Relaxed structures: RbLiTe

In RbLiTe, a fraction x of the Te atoms was replaced by Se. Every composition used one cell of 12 atoms with 4 of these sites, and the atoms and the lattice relaxed.

RbLiTe (P4/nmm), relaxed in mBEEF (VASP):
{"group": "P4/nmm", "origin": 2, "cell": {"a": 4.945, "c": 7.949}, "sites": [["Li", "2a", 0.25, 0.75, 0], ["Rb", "2c", 0.25, 0.25, 0.6654], ["Te", "2c", 0.25, 0.25, 0.184]]}

RbLiTe (P4/nmm), relaxed in PBEsol+D3(BJ) (SIESTA):
{"group": "P4/nmm", "origin": 2, "cell": {"a": 4.8, "c": 7.666}, "sites": [["Li", "2a", 0.25, 0.75, 0], ["Rb", "2c", 0.25, 0.25, 0.663], ["Te", "2c", 0.25, 0.25, 0.1914]]}

Rb4Li4Te3Se (I4mm), relaxed in PBEsol (our DFT code):
{"group": "I4mm", "cell": {"a": 6.81, "c": 15.521}, "sites": [["Li", "8c", 0.2389, 0.2389, 0.2471], ["Rb", "2a", 0, 0, 0.4195], ["Rb", "2a", 0, 0, 0.9203], ["Rb", "4b", 0, 0.5, 0.0838], ["Se", "2a", 0, 0, 0.1612], ["Te", "2a", 0, 0, 0.6557], ["Te", "4b", 0, 0.5, 0.3437]]}

Rb4Li4Te3Se (I4mm), relaxed in r2SCAN (our DFT code):
{"group": "I4mm", "cell": {"a": 6.902, "c": 15.701}, "sites": [["Li", "8c", 0.2389, 0.2389, 0.2471], ["Rb", "2a", 0, 0, 0.4192], ["Rb", "2a", 0, 0, 0.9211], ["Rb", "4b", 0, 0.5, 0.0837], ["Se", "2a", 0, 0, 0.1622], ["Te", "2a", 0, 0, 0.6552], ["Te", "4b", 0, 0.5, 0.3433]]}

Rb4Li4Te3Se (I4mm), relaxed in mBEEF (VASP):
{"group": "I4mm", "cell": {"a": 6.892, "c": 15.76}, "sites": [["Li", "8c", 0.2373, 0.2373, 0.2478], ["Rb", "2a", 0, 0, 0.4189], ["Rb", "2a", 0, 0, 0.9186], ["Rb", "4b", 0, 0.5, 0.0839], ["Se", "2a", 0, 0, 0.1644], ["Te", "2a", 0, 0, 0.6562], ["Te", "4b", 0, 0.5, 0.3413]]}

Rb2Li2TeSe (Imma), relaxed in PBEsol (our DFT code):
{"group": "Imma", "cell": {"a": 6.688, "b": 6.726, "c": 15.295}, "sites": [["Li", "8g", 0.25, 0.0198, 0.25], ["Rb", "4e", 0, 0.25, 0.0827], ["Rb", "4e", 0, 0.25, 0.581], ["Se", "4e", 0, 0.25, 0.3384], ["Te", "4e", 0, 0.25, 0.8441]]}

Rb2Li2TeSe (Imma), relaxed in mBEEF (VASP):
{"group": "Imma", "cell": {"a": 6.761, "b": 6.799, "c": 15.483}, "sites": [["Li", "8g", 0.25, 0.0139, 0.25], ["Rb", "4e", 0, 0.25, 0.0848], ["Rb", "4e", 0, 0.25, 0.5797], ["Se", "4e", 0, 0.25, 0.335], ["Te", "4e", 0, 0.25, 0.8435]]}

Rb2Li2TeSe (Imma), relaxed in PBEsol+D3(BJ) (SIESTA):
{"group": "Imma", "cell": {"a": 6.571, "b": 6.609, "c": 14.892}, "sites": [["Li", "8g", 0.25, 0.0188, 0.25], ["Rb", "4e", 0, 0.25, 0.0819], ["Rb", "4e", 0, 0.25, 0.5781], ["Se", "4e", 0, 0.25, 0.3416], ["Te", "4e", 0, 0.25, 0.8447]]}

Rb4Li4TeSe3 (I4mm), relaxed in PBEsol (our DFT code):
{"group": "I4mm", "cell": {"a": 6.574, "c": 15.103}, "sites": [["Li", "8c", 0.2407, 0.2407, 0.2473], ["Rb", "2a", 0, 0, 0.0843], ["Rb", "2a", 0, 0, 0.5831], ["Rb", "4b", 0, 0.5, 0.4218], ["Se", "2a", 0, 0, 0.3384], ["Se", "4b", 0, 0.5, 0.1589], ["Te", "2a", 0, 0, 0.8438]]}

Rb4Li4TeSe3 (I4mm), relaxed in r2SCAN (our DFT code):
{"group": "I4mm", "cell": {"a": 6.653, "c": 15.261}, "sites": [["Li", "8c", 0.2408, 0.2408, 0.2473], ["Rb", "2a", 0, 0, 0.0845], ["Rb", "2a", 0, 0, 0.5823], ["Rb", "4b", 0, 0.5, 0.4223], ["Se", "2a", 0, 0, 0.3373], ["Se", "4b", 0, 0.5, 0.1592], ["Te", "2a", 0, 0, 0.8437]]}

Rb4Li4TeSe3 (I4mm), relaxed in mBEEF (VASP):
{"group": "I4mm", "cell": {"a": 6.644, "c": 15.287}, "sites": [["Li", "8c", 0.2385, 0.2385, 0.2472], ["Rb", "2a", 0, 0, 0.0843], ["Rb", "2a", 0, 0, 0.5848], ["Rb", "4b", 0, 0.5, 0.4215], ["Se", "2a", 0, 0, 0.3352], ["Se", "4b", 0, 0.5, 0.161], ["Te", "2a", 0, 0, 0.8419]]}

RbLiSe (P4/nmm), relaxed in HSE06 (our DFT code):
{"group": "P4/nmm", "origin": 2, "cell": {"a": 4.607, "c": 7.524}, "sites": [["Li", "2a", 0.25, 0.75, 0], ["Rb", "2c", 0.25, 0.25, 0.6631], ["Se", "2c", 0.25, 0.25, 0.1794]]}

RbLiSe (P4/nmm), relaxed in mBEEF (VASP):
{"group": "P4/nmm", "origin": 2, "cell": {"a": 4.598, "c": 7.544}, "sites": [["Li", "2a", 0.25, 0.75, 0], ["Rb", "2c", 0.25, 0.25, 0.6625], ["Se", "2c", 0.25, 0.25, 0.1765]]}
